Relaxed crystal structures

LiCaNb2O6 (R3), relaxed in PBEsol:
{"group": "R3", "cell": {"a": 5.43, "c": 13.732}, "sites": [["Nb", "3a", 0, 0, 0.008], ["Nb", "3a", 0, 0, 0.5051], ["Ca", "3a", 0, 0, 0.2727], ["Li", "3a", 0, 0, 0.7942], ["O", "9b", 0.4229, 0.0069, 0.2514], ["O", "9b", -0.004, 0.5906, 0.7527]]}

Sr2ZrNbO6 (C2/m), relaxed in r2SCAN:
{"group": "I2/m", "cell": {"a": 5.793, "b": 5.761, "c": 8.1, "beta": 90.14}, "sites": [["Zr", "2a", 0, 0, 0], ["Nb", "2c", 0, 0, 0.5], ["Sr", "4i", 0.4937, 0, 0.7506], ["O", "4i", 0.0651, 0, 0.255], ["O", "8j", 0.2548, 0.2539, 0.9652]]}

Sr7Zr4Nb4O24 (R3), relaxed in PBEsol:
{"group": "R3", "cell": {"a": 11.45, "c": 13.928}, "sites": [["Nb", "3a", 0, 0, 0], ["Nb", "9b", 0.1658, 0.3318, 0.3335], ["Zr", "3a", 0, 0, 0.4975], ["Zr", "9b", 0.3293, 0.1652, 0.1674], ["Sr", "3a", 0, 0, 0.7494], ["Sr", "9b", 0.3349, 0.1673, 0.4178], ["Sr", "9b", 0.1636, 0.3339, 0.5828], ["O", "9b", 0.169, 0.1097, 0.0739], ["O", "9b", 0.8374, 0.8951, 0.916], ["O", "9b", 0.3316, 0.4437, 0.4144], ["O", "9b", 0.0041, 0.238, 0.2531], ["O", "9b", 0.329, 0.94, 0.4171], ["O", "9b", 0.0059, 0.7235, 0.2506], ["O", "9b", 0.8216, 0.9393, 0.4225], ["O", "9b", 0.5012, 0.7247, 0.2532]]}

Sr2HfNbO6 (C2/m), relaxed in r2SCAN:
{"group": "I2/m", "cell": {"a": 5.778, "b": 5.743, "c": 8.079, "beta": 90.11}, "sites": [["Hf", "2a", 0, 0, 0], ["Nb", "2c", 0, 0, 0.5], ["Sr", "4i", 0.4941, 0, 0.7507], ["O", "4i", 0.063, 0, 0.2532], ["O", "8j", 0.2526, 0.2523, 0.9662]]}

KNb3O6F3 (C2), relaxed in PBEsol:
{"group": "C2", "cell": {"a": 9.838, "b": 5.574, "c": 6.862, "beta": 89.68}, "sites": [["Nb", "2a", 0, 0.368, 0], ["Nb", "4c", 0.1857, 0.8117, 0.3281], ["K", "2b", 0, 0.3217, 0.5], ["F", "2b", 0, 0.8337, 0.5], ["F", "4c", 0.081, 0.0816, 0.1722], ["O", "4c", 0.0826, 0.5825, 0.1713], ["O", "4c", 0.3378, 0.8258, 0.1665], ["O", "4c", 0.2505, 0.5776, 0.5021]]}

NaNb3O6F3 (C2), relaxed in r2SCAN:
{"group": "C2", "cell": {"a": 9.703, "b": 5.515, "c": 13.604, "beta": 89.59}, "sites": [["Na", "2a", 0, 0.3197, 0], ["Na", "2b", 0, 0.315, 0.5], ["Nb", "4c", 0.8164, 0.8019, 0.0852], ["Nb", "4c", 0.0036, 0.3644, 0.2492], ["Nb", "4c", 0.1872, 0.8137, 0.4143], ["F", "2a", 0, 0.8959, 0], ["F", "2b", 0, 0.7792, 0.5], ["F", "4c", 0.9035, 0.0928, 0.1645], ["F", "4c", 0.0563, 0.0625, 0.341], ["O", "4c", 0.2264, 0.5514, 0.0048], ["O", "4c", 0.2765, 0.6096, 0.5026], ["O", "4c", 0.9467, 0.5873, 0.1561], ["O", "4c", 0.6686, 0.77, 0.1696], ["O", "4c", 0.1034, 0.5607, 0.3367], ["O", "4c", 0.3385, 0.8696, 0.3318]]}

NaNb2O4F2 (P3221), relaxed in r2SCAN:
{"group": "P3_221", "cell": {"a": 5.568, "c": 13.662}, "sites": [["Na", "3b", 0.3248, 0, "1/6"], ["F", "3b", 0.9042, 0, "1/6"], ["F", "3a", 0.7991, 0, "2/3"], ["Nb", "6c", 0.3632, -0.013, 0.9165], ["O", "6c", 0.6566, 0.1074, 0.0051], ["O", "6c", 0.6735, 0.2265, 0.5029]]}

KNb2O4F2 (P3221), relaxed in r2SCAN:
{"group": "P3_221", "cell": {"a": 5.681, "c": 13.81}, "sites": [["K", "3b", 0.3189, 0, "1/6"], ["F", "3b", 0.834, 0, "1/6"], ["F", "3a", 0.8382, 0, "2/3"], ["Nb", "6c", 0.3686, 0.9931, 0.9164], ["O", "6c", 0.6684, 0.1632, 0.0012], ["O", "6c", 0.6768, 0.1755, 0.5005]]}
